Relaxed structures from a DFT study of Ag on Si's site in SiO2 (P3221)

They can include metastable forms and reference structures, such as a clean host or a free molecule. Learned potentials proposed many of the starting structures, and made any amorphous part.

A periodic cell (AgO96Si47, charge -2, net moment 1 μB), relaxed in DD-r2SCAN (41.7% exact exchange):
144
Lattice="-12.2604 4.2471 0 -2.4521 -12.7414 0 7.3562 4.2471 10.7833" pbc="T T T"
Si -3.583 -6.292 0.034
Si -13.129 -6.107 -0.001
Si -11.022 -2.058 0.028
Si -8.512 2.218 -0.001
Si -1.277 -1.993 0.104
O -4.448 -10.293 0.223
O -11.542 -5.944 0.34
O -6.946 -5.993 0.589
O -2.147 -6.003 0.668
O -9.605 -1.77 0.712
O -4.674 -1.774 0.748
O -7.084 2.411 0.672
O -12.082 2.513 0.721
O -12.026 -2.609 1.145
O -7.134 -2.502 1.076
O -9.588 1.778 1.098
O -4.554 1.89 1.096
O -9.314 -6.721 1.223
O -4.57 -6.723 1.213
O -2.261 -2.517 1.255
O -1.48 -10.631 1.392
Si -10.83 -6.447 1.688
Ag -3.31 -11.255 1.798
Si -1.194 -6.565 1.833
Si -6.037 -6.533 1.798
Si -8.525 -2.223 1.798
Si -5.978 1.999 1.763
Si -10.995 2.056 1.798
Si -3.714 -2.339 1.907
O -2.312 0.213 2.204
O -11.403 -7.794 2.34
O -6.605 -7.898 2.383
O -4.235 -3.789 2.372
O -1.812 -7.853 2.5
O -8.978 -3.568 2.52
O 0.802 -3.549 2.499
O -6.44 0.616 2.45
O -10.84 -5.334 2.847
O -0.998 -5.401 2.923
O -8.378 -1.061 2.884
O 1.412 -1.021 2.875
O -5.988 3.105 2.927
O -6.05 -5.475 3.006
O -3.794 -1.471 3.255
O -3.574 -9.789 3.374
Si -9.896 4.357 3.492
Si -7.473 -8.538 3.562
Si -9.937 -4.258 3.598
Si -5.111 -4.326 3.602
Si -0.117 -4.261 3.597
Si -2.859 -0.178 3.597
Si -7.42 0.022 3.568
Si -2.669 -8.585 3.684
O -6.008 -3.161 4.228
O -8.329 1.174 4.2
O 1.47 1.21 4.206
O -8.361 -7.409 4.269
O -3.536 -7.368 4.335
O -1.066 -3.171 4.269
O -10.858 -3.15 4.282
O -3.692 0.963 4.367
O -8.972 3.666 4.612
O -9.037 -4.946 4.729
O 0.834 -4.898 4.718
O -6.588 -0.677 4.741
O -1.75 -0.678 4.678
O -4.085 3.547 4.674
O -1.537 -8.996 4.802
O -4.187 -4.897 4.775
Si -8.497 2.316 5.312
Si -8.493 -6.291 5.398
Si -3.642 -6.252 5.439
Si 1.301 -6.262 5.407
Si -6.08 -2.051 5.382
Si -1.197 -2.001 5.355
Si -3.63 2.188 5.381
Si 1.328 2.316 5.355
O 0.234 -1.709 6.012
O -7.101 2.582 6.036
O -7.08 -6.016 6.093
O -2.207 -5.959 6.078
O -9.537 -1.793 6.091
O -4.669 -1.803 6.084
O -2.216 2.4 6.081
O 2.765 2.457 6.055
O 2.694 -2.414 6.405
O 0.252 -6.704 6.523
O -7.106 -2.568 6.498
O -2.189 -2.507 6.505
O 0.293 1.78 6.467
O -7.056 5.961 6.534
O -4.639 -6.705 6.621
O -4.662 1.863 6.571
Si 1.276 -2.211 7.116
Si -1.177 -6.456 7.189
Si -8.504 -2.279 7.22
Si -3.604 -2.252 7.19
Si -1.131 1.978 7.159
Si 3.768 1.968 7.19
Si -6.107 2.083 7.189
Si -6.08 -6.458 7.264
O 0.771 -3.582 7.759
O 3.269 0.597 7.845
O -6.639 0.722 7.808
O 3.216 -7.858 7.912
O -1.677 -7.817 7.856
O -4.092 -3.605 7.875
O -1.579 0.623 7.881
O -4.16 4.954 7.974
O 3.933 -5.375 8.298
O -1.092 -5.315 8.301
O -3.461 -1.105 8.295
O 1.394 -1.124 8.286
O -1.035 3.116 8.288
O 3.847 3.08 8.324
O -6.042 3.193 8.342
O -5.994 -5.304 8.368
Si -0.121 -4.219 8.94
Si 2.235 -8.487 9.024
Si -5.026 -4.211 9.025
Si -7.437 -0.009 8.998
Si -2.54 -0.007 8.997
Si 2.338 -0.037 8.981
Si -0.132 4.237 8.972
Si -5.114 4.269 9.067
O 1.203 -7.414 9.577
O -1.022 -3.07 9.604
O -3.476 1.12 9.637
O 3.874 -3.183 9.705
O -5.896 -3.071 9.702
O 1.444 1.106 9.65
O -1.08 5.323 9.662
O -6.045 5.355 9.767
O 0.792 -4.869 10.044
O -6.345 -0.568 10.012
O -4.078 -4.91 10.11
O 3.24 -0.71 10.11
O 0.8 3.582 10.096
O -1.615 -0.624 10.15
O -4.209 3.553 10.179
O 5.574 3.579 10.173
Si 1.413 -6.228 10.695
Si -1.054 -1.985 10.777
Si 1.299 2.229 10.781

A periodic cell (AgO96Si47, charge -1), relaxed in r2SCAN:
144
Lattice="-12.2978 4.2601 0 -2.4596 -12.7802 0 7.3787 4.2601 10.8319" pbc="T T T"
O -4.435 -10.639 0.018
Si -3.596 -6.318 0.016
Si -11.047 -2.053 0.035
Si -6.054 -2.02 -0.001
Si -8.538 2.26 0.003
Si -1.242 -1.953 0.097
O -11.718 -5.919 0.389
O -2.138 -6.063 0.645
O -6.987 -6.03 0.605
O -9.602 -1.766 0.691
O -4.633 -1.796 0.721
O -7.084 2.484 0.651
O -12.048 2.563 0.661
O -4.567 1.884 1.05
O -7.114 -2.536 1.102
O -9.417 -6.801 1.162
O -4.568 -6.808 1.209
O -12.035 -2.618 1.19
O -9.572 1.795 1.152
O -1.769 -10.341 1.294
O -2.181 -2.416 1.332
Si -10.919 -6.485 1.678
Ag -3.595 -10.809 1.801
Si -6.044 -6.569 1.801
Si -8.537 -2.25 1.801
Si -6.003 2.001 1.752
Si -11.024 2.057 1.801
Si -1.188 -6.579 1.851
Si -3.679 -2.304 1.924
O -11.571 -7.838 2.271
O -2.455 0.624 2.309
O -6.574 -7.966 2.393
O -4.156 -3.764 2.441
O -6.469 0.595 2.413
O -9.001 -3.625 2.5
O 0.775 -3.591 2.45
O -1.804 -7.881 2.553
O -10.883 -5.404 2.881
O -8.424 -1.085 2.912
O 1.348 -1.063 2.941
O -6.039 -5.482 2.997
O -1.066 -5.401 2.951
O -5.975 3.082 2.957
O -3.769 -1.329 3.213
Si -9.982 4.361 3.506
O -3.323 -9.996 3.585
Si -7.484 -8.563 3.586
Si -9.978 -4.286 3.603
Si -5.091 -4.341 3.629
Si -0.145 -4.255 3.6
Si -7.453 0.023 3.568
Si -2.88 -0.039 3.685
Si -2.549 -8.611 3.801
O -8.397 -7.397 4.224
O -10.938 -3.153 4.23
O -6.011 -3.17 4.245
O -8.353 1.206 4.195
O 1.435 1.239 4.209
O -1.087 -3.135 4.265
O -3.581 -7.505 4.412
O -3.767 0.978 4.573
O -8.991 3.726 4.612
O 0.814 -4.892 4.734
O -1.699 -0.603 4.663
O -4.077 3.608 4.738
O -4.185 -4.963 4.809
O -9.087 -4.938 4.787
O -6.601 -0.658 4.756
O -1.418 -8.968 4.928
Si -8.493 2.367 5.311
Si -8.501 -6.307 5.408
Si 1.302 -6.285 5.385
Si -6.088 -2.042 5.401
Si -1.181 -1.955 5.365
Si 1.379 2.309 5.418
Si -3.653 -6.324 5.497
Si -3.643 2.267 5.524
O -9.532 -1.814 6.019
O 0.273 -1.673 6.012
O -7.062 2.701 5.981
O -7.056 -6.028 6.071
O -2.184 -6.023 6.086
O -4.652 -1.772 6.074
O 2.856 2.39 6.057
O -2.175 2.491 6.133
O 2.758 -2.382 6.448
O 0.295 -6.762 6.549
O -2.175 -2.468 6.538
O 0.335 1.794 6.548
O -7.093 -2.572 6.552
O -7 5.906 6.579
O -4.636 -6.762 6.711
O -4.642 1.997 6.762
Si 1.305 -2.211 7.132
Si -1.15 -6.525 7.217
Si -8.545 -2.3 7.204
Si -3.62 -2.247 7.217
Si 3.837 1.879 7.217
Si -1.111 1.992 7.23
Si -6.169 2.168 7.217
Si -6.114 -6.494 7.303
O 0.799 -3.624 7.724
O -6.783 0.761 7.673
O -1.667 -7.895 7.885
O 3.201 -7.912 7.886
O -4.151 -3.608 7.897
O 3.307 0.497 7.856
O -1.601 0.599 7.882
O -4.232 4.942 7.987
O -1.067 -5.378 8.348
O 3.853 -5.389 8.301
O -6.063 -5.331 8.422
O 1.373 -1.161 8.363
O -3.515 -1.116 8.36
O 3.885 2.984 8.377
O -1.039 3.09 8.415
O -6.184 3.209 8.453
Si -0.072 -4.256 8.937
Si -7.517 0.031 8.91
Si 2.233 -8.558 9.016
Si -2.563 -0.006 9.033
Si 2.337 -0.05 9.026
Si -0.124 4.253 9.05
Si -5.092 -4.213 9.069
Si -5.179 4.281 9.123
O 1.1 -7.514 9.506
O -0.985 -3.116 9.625
O 1.444 1.142 9.648
O 3.836 -3.184 9.696
O -3.505 1.129 9.679
O -1.087 5.371 9.7
O -6.004 -3.088 9.771
O -6.107 5.391 9.822
O -6.339 -0.507 9.862
O 0.915 -4.91 10.022
O -4.117 -4.884 10.17
O 3.229 -0.684 10.21
O -1.625 -0.637 10.189
O -4.243 3.578 10.239
O 0.824 3.638 10.205
O 5.592 3.639 10.225
Si 1.357 -6.356 10.633
Si -5.901 -1.784 10.749
Si -1.071 -2.02 10.805

A periodic cell (AgO96Si47, charge -2, net moment 1 μB), relaxed in r2SCAN:
144
Lattice="-12.2978 4.2601 0 -2.4596 -12.7802 0 7.3787 4.2601 10.8319" pbc="T T T"
Si -3.591 -6.294 0.026
Si -13.177 -6.125 0.01
Si -11.042 -2.049 0.026
Si -6.065 -2.007 0.002
Si -8.528 2.24 0.001
Si -1.263 -2 0.092
O -4.436 -10.262 0.246
O -11.568 -5.967 0.331
O -6.953 -6.006 0.577
O -2.131 -6.007 0.644
O -7.073 2.44 0.649
O -9.597 -1.765 0.684
O -4.651 -1.76 0.725
O -12.081 2.515 0.693
O -7.117 -2.519 1.114
O -9.578 1.762 1.131
O -4.539 1.885 1.139
O -4.564 -6.752 1.227
O -12.035 -2.612 1.171
O -9.332 -6.747 1.25
O -2.235 -2.549 1.265
O -1.445 -10.675 1.441
Si -10.87 -6.484 1.703
Ag -3.29 -11.34 1.806
Si -6.05 -6.561 1.806
Si -1.196 -6.591 1.835
Si -8.542 -2.245 1.806
Si -11.015 2.038 1.806
Si -5.992 2 1.777
Si -3.707 -2.348 1.908
O -2.327 0.172 2.173
O -11.432 -7.859 2.347
O -6.627 -7.943 2.384
O -4.249 -3.812 2.361
O -6.479 0.596 2.442
O -1.823 -7.906 2.473
O -9.016 -3.617 2.498
O 0.803 -3.604 2.481
O -10.908 -5.372 2.886
O -8.431 -1.092 2.928
O 1.403 -1.06 2.918
O -6.08 -5.502 3.034
O -1.036 -5.435 2.963
O -6.029 3.102 2.967
O -3.806 -1.486 3.28
O -3.654 -9.809 3.366
Si -9.935 4.354 3.519
Si -7.511 -8.557 3.586
Si -9.987 -4.272 3.61
Si -5.131 -4.332 3.614
Si -0.136 -4.275 3.612
Si -2.864 -0.172 3.603
Si -7.462 0.018 3.587
Si -2.706 -8.614 3.675
O -6.052 -3.155 4.228
O -8.39 1.183 4.206
O 1.45 1.209 4.22
O -8.419 -7.409 4.271
O -3.567 -7.365 4.316
O -1.092 -3.153 4.256
O -10.919 -3.134 4.269
O -3.711 0.998 4.346
O -1.751 -0.641 4.717
O -4.109 3.594 4.732
O -8.999 3.694 4.671
O -1.567 -9.017 4.815
O -9.074 -4.925 4.773
O -4.193 -4.875 4.811
O 0.819 -4.882 4.767
O -6.61 -0.651 4.785
Si -8.516 2.32 5.349
Si -8.519 -6.291 5.426
Si 1.308 -6.27 5.428
Si -6.094 -2.048 5.406
Si -1.192 -1.991 5.376
Si -3.628 2.208 5.402
Si 1.335 2.329 5.377
Si -3.642 -6.257 5.452
O 0.264 -1.709 6.017
O -7.086 2.577 6.045
O -7.077 -6.016 6.095
O -2.182 -5.972 6.078
O -9.538 -1.786 6.085
O -4.657 -1.797 6.09
O -2.19 2.427 6.084
O 2.799 2.494 6.053
O 2.732 -2.44 6.476
O 0.325 1.781 6.529
O 0.283 -6.74 6.578
O -7.1 -2.585 6.553
O -2.169 -2.522 6.551
O -4.637 1.837 6.62
O -7.055 5.987 6.594
O -4.625 -6.729 6.66
Si -1.172 -6.49 7.222
Si -8.529 -2.295 7.248
Si -3.61 -2.269 7.222
Si 1.284 -2.231 7.157
Si -1.127 1.979 7.196
Si 3.776 1.979 7.221
Si -6.106 2.056 7.221
Si -6.089 -6.487 7.288
O 0.763 -3.62 7.785
O 3.261 0.583 7.848
O -6.65 0.674 7.823
O -1.684 -7.876 7.865
O 3.214 -7.911 7.915
O -4.112 -3.642 7.895
O -1.591 0.597 7.891
O -4.171 4.934 7.968
O 1.37 -1.14 8.349
O -1.116 -5.356 8.365
O 3.912 -5.409 8.359
O -6.032 -5.344 8.427
O -3.495 -1.125 8.354
O -1.064 3.108 8.358
O 3.819 3.083 8.39
O -6.067 3.165 8.399
Si -0.139 -4.235 8.992
Si -7.476 -0.014 9.041
Si -2.559 -0.007 9.038
Si 2.329 -0.028 9.018
Si -0.144 4.253 9.016
Si 2.234 -8.512 9.066
Si -5.06 -4.224 9.07
Si -5.13 4.274 9.094
O 1.213 -7.412 9.629
O -1.06 -3.067 9.632
O 3.861 -3.164 9.711
O -5.95 -3.066 9.729
O -3.51 1.139 9.66
O 1.423 1.136 9.671
O -1.101 5.37 9.677
O -6.079 5.38 9.773
O 0.782 -4.855 10.128
O -6.387 -0.547 10.097
O -4.103 -4.892 10.189
O 3.248 -0.673 10.172
O -1.62 -0.597 10.216
O -4.208 3.597 10.238
O 0.795 3.629 10.174
O 5.607 3.608 10.224
Si 1.434 -6.225 10.769
Si -1.061 -1.983 10.829

A periodic cell (AgO96Si47, charge -1), relaxed in HSEsol:
144
Lattice="-12.3311 4.2716 0 -2.4662 -12.8149 0 7.3987 4.2716 10.8366" pbc="T T T"
Si -3.599 -6.376 0.021
Si -11.084 -2.069 0.035
Si -6.075 -2.048 0.007
Si -8.575 2.247 0.001
O -4.491 -10.77 0.063
Si -1.255 -1.959 0.107
O -11.818 -5.918 0.415
O -7.047 -6.063 0.64
O -2.17 -6.096 0.686
O -9.662 -1.766 0.719
O -7.146 2.481 0.681
O -12.11 2.578 0.686
O -4.681 -1.816 0.76
O -4.635 1.866 0.992
O -9.496 -6.828 1.111
O -7.173 -2.532 1.076
O -9.638 1.813 1.126
O -1.933 -10.203 1.162
O -4.61 -6.839 1.181
O -12.089 -2.618 1.17
O -2.212 -2.378 1.332
Si -10.973 -6.482 1.659
Si -6.035 2.008 1.742
Ag -3.657 -10.748 1.802
Si -6.063 -6.581 1.802
Si -8.572 -2.235 1.802
Si -11.066 2.085 1.802
Si -1.184 -6.582 1.862
Si -3.694 -2.279 1.945
O -11.628 -7.815 2.273
O -6.566 -7.968 2.422
O -6.482 0.619 2.434
O -2.524 0.845 2.442
O -4.133 -3.732 2.493
O -9.014 -3.595 2.529
O 0.786 -3.56 2.479
O -1.761 -7.865 2.612
O -10.88 -5.395 2.844
O -1.039 -5.383 2.923
O -8.433 -1.056 2.885
O 1.36 -1.036 2.918
O -5.963 3.105 2.918
O -6.019 -5.47 2.963
O -3.761 -1.265 3.189
O -3.222 -10.037 3.541
Si -10.004 4.381 3.497
Si -7.473 -8.612 3.582
Si -5.078 -4.358 3.637
Si -9.983 -4.304 3.598
Si -0.122 -4.263 3.603
Si -7.461 0.024 3.569
Si -2.879 -0.004 3.72
Si -2.511 -8.638 3.818
O -8.342 1.194 4.228
O 1.459 1.227 4.231
O -8.37 -7.465 4.257
O -10.942 -3.201 4.258
O -5.995 -3.207 4.276
O -1.061 -3.174 4.304
O -3.566 -7.572 4.444
O -1.665 -0.636 4.603
O -9.002 3.715 4.562
O -9.096 -5.004 4.746
O 0.837 -4.944 4.701
O -6.617 -0.699 4.726
O -3.771 0.88 4.732
O -4.059 3.53 4.686
O -4.193 -5.033 4.792
O -1.406 -9.016 4.951
Si -8.52 2.38 5.301
Si -8.525 -6.353 5.404
Si 1.296 -6.325 5.381
Si -6.116 -2.064 5.401
Si -1.192 -1.968 5.361
Si 1.376 2.295 5.43
Si -3.678 -6.379 5.505
Si -3.665 2.242 5.561
O -9.596 -1.833 6.05
O 0.235 -1.686 6.047
O -7.113 2.751 5.988
O -7.107 -6.051 6.098
O -2.235 -6.06 6.126
O -4.708 -1.78 6.106
O 2.834 2.363 6.093
O -2.202 2.489 6.162
O 2.736 -2.354 6.412
O 0.256 -6.779 6.512
O -7.15 -2.577 6.522
O -2.229 -2.448 6.5
O 0.308 1.791 6.53
O -7.046 5.908 6.545
O -4.691 -6.8 6.69
O -4.692 2.077 6.782
Si 1.306 -2.198 7.131
Si -1.159 -6.532 7.22
Si -8.578 -2.299 7.204
Si -3.646 -2.226 7.22
Si 3.85 1.878 7.22
Si -1.116 2.009 7.236
Si -6.218 2.231 7.22
Si -6.145 -6.499 7.31
O -6.846 0.832 7.658
O 0.839 -3.607 7.75
O -1.652 -7.881 7.929
O 3.23 -7.912 7.911
O -4.161 -3.564 7.941
O 3.342 0.514 7.895
O -1.589 0.634 7.918
O -4.259 4.999 8.029
O -1.03 -5.365 8.314
O 3.882 -5.39 8.278
O -3.501 -1.083 8.335
O 1.399 -1.14 8.343
O 3.939 3.001 8.348
O -6.053 -5.317 8.394
O -1.01 3.124 8.391
O -6.221 3.265 8.452
Si -0.032 -4.274 8.935
Si -7.504 0.025 8.88
Si 2.261 -8.586 9.011
Si 2.369 -0.064 9.037
Si -2.551 -0.005 9.039
Si -5.095 -4.221 9.08
Si -5.197 4.299 9.14
Si -0.1 4.26 9.06
O 1.116 -7.56 9.49
O -0.94 -3.156 9.649
O -6.272 -0.564 9.709
O -3.482 1.112 9.715
O 1.486 1.106 9.695
O -1.066 5.348 9.74
O 3.909 -3.261 9.754
O -6.012 -3.146 9.838
O -6.112 5.384 9.879
O 0.945 -4.968 9.996
O -4.116 -4.938 10.137
O 3.255 -0.754 10.183
O -1.621 -0.681 10.164
O -4.259 3.552 10.213
O 0.847 3.606 10.182
O 5.611 3.624 10.21
Si 1.341 -6.414 10.623
Si -5.953 -1.779 10.72
Si -1.083 -2.051 10.804

A periodic cell (AgO96Si47, charge -2, net moment 1 μB), relaxed in HSEsol:
144
Lattice="-12.3311 4.2716 0 -2.4662 -12.8149 0 7.3987 4.2716 10.8366" pbc="T T T"
Si -3.606 -6.335 0.035
Si -13.217 -6.152 0.007
Si -11.089 -2.073 0.03
Si -8.562 2.227 0.001
Si -1.283 -2.004 0.104
O -4.471 -10.359 0.213
O -11.62 -5.979 0.343
O -6.995 -6.023 0.595
O -2.166 -6.037 0.674
O -9.67 -1.777 0.722
O -7.128 2.428 0.68
O -12.152 2.529 0.724
O -4.707 -1.782 0.757
O -12.103 -2.63 1.147
O -7.184 -2.521 1.074
O -9.647 1.786 1.102
O -4.582 1.897 1.098
O -9.377 -6.767 1.227
O -4.603 -6.765 1.217
O -2.276 -2.525 1.26
O -1.5 -10.682 1.414
Si -10.899 -6.481 1.696
Ag -3.341 -11.3 1.807
Si -6.075 -6.564 1.807
Si -1.204 -6.602 1.842
Si -8.577 -2.231 1.807
Si -6.012 2.014 1.771
Si -11.06 2.07 1.807
Si -3.735 -2.345 1.918
O -2.332 0.231 2.199
O -6.637 -7.94 2.396
O -11.472 -7.835 2.354
O -4.249 -3.806 2.387
O -1.818 -7.898 2.516
O -9.022 -3.582 2.54
O 0.811 -3.568 2.512
O -6.468 0.624 2.466
O -10.901 -5.358 2.857
O -1.005 -5.428 2.933
O -8.424 -1.057 2.891
O 1.42 -1.027 2.89
O -6.021 3.129 2.939
O -6.084 -5.497 3.018
O -3.81 -1.469 3.271
O -3.591 -9.85 3.4
Si -9.954 4.381 3.51
Si -7.509 -8.588 3.579
Si -5.132 -4.35 3.619
Si -9.989 -4.283 3.616
Si -0.114 -4.287 3.613
Si -2.861 -0.173 3.607
Si -7.458 0.024 3.584
Si -2.674 -8.64 3.706
O -8.375 1.178 4.223
O 1.475 1.209 4.233
O -8.405 -7.458 4.293
O -10.922 -3.178 4.308
O -6.037 -3.181 4.25
O -1.072 -3.199 4.295
O -3.552 -7.42 4.36
O -3.703 0.962 4.395
O -9.018 3.686 4.63
O -9.082 -4.979 4.748
O 0.845 -4.932 4.733
O -1.743 -0.683 4.685
O -4.098 3.564 4.691
O -1.531 -9.048 4.826
O -4.206 -4.931 4.796
O -6.623 -0.682 4.762
Si -8.549 2.327 5.337
Si -8.544 -6.332 5.425
Si 1.304 -6.303 5.432
Si -6.119 -2.065 5.407
Si -1.206 -2.015 5.377
Si -3.651 2.198 5.408
Si 1.333 2.324 5.383
Si -3.666 -6.295 5.466
O 0.227 -1.717 6.046
O -7.127 -6.048 6.128
O -2.228 -5.991 6.113
O -9.6 -1.799 6.123
O -4.705 -1.806 6.12
O -2.235 2.421 6.118
O 2.775 2.467 6.09
O -7.151 2.602 6.071
O 2.701 -2.431 6.429
O -7.156 -2.586 6.523
O -2.212 -2.518 6.527
O 0.288 1.788 6.497
O -4.673 -6.751 6.649
O 0.245 -6.745 6.55
O -4.697 1.874 6.597
O -7.102 5.988 6.56
Si 1.28 -2.22 7.15
Si -1.187 -6.488 7.225
Si -3.63 -2.256 7.225
Si -1.139 1.996 7.197
Si 3.79 1.979 7.225
Si -6.146 2.102 7.225
Si -6.116 -6.491 7.3
Si -8.558 -2.288 7.253
O 0.783 -3.6 7.801
O -1.68 -7.857 7.9
O -4.111 -3.615 7.922
O -1.581 0.632 7.927
O 3.297 0.601 7.89
O -6.673 0.733 7.853
O 3.239 -7.899 7.953
O -4.178 4.988 8.021
O 3.954 -5.398 8.332
O -1.097 -5.337 8.337
O -3.483 -1.1 8.331
O 1.402 -1.123 8.322
O -1.041 3.143 8.328
O -6.025 -5.326 8.404
O 3.874 3.101 8.36
O -6.077 3.222 8.379
Si -0.114 -4.245 8.984
Si -7.477 -0.011 9.042
Si -2.552 -0.005 9.043
Si 2.357 -0.039 9.025
Si -0.126 4.262 9.019
Si 2.253 -8.536 9.067
Si -5.051 -4.235 9.073
Si -5.14 4.296 9.114
O 1.202 -7.47 9.624
O -1.025 -3.095 9.654
O -3.496 1.123 9.689
O 1.455 1.104 9.702
O -1.084 5.345 9.717
O 3.894 -3.213 9.759
O -5.936 -3.104 9.764
O -6.081 5.381 9.821
O 0.804 -4.906 10.089
O -6.381 -0.584 10.056
O 0.814 3.598 10.142
O -4.092 -4.943 10.155
O 3.263 -0.722 10.157
O -1.625 -0.634 10.199
O -4.231 3.57 10.227
O 5.615 3.599 10.218
Si 1.421 -6.276 10.744
Si -1.066 -2.003 10.831
Si 1.305 2.237 10.834
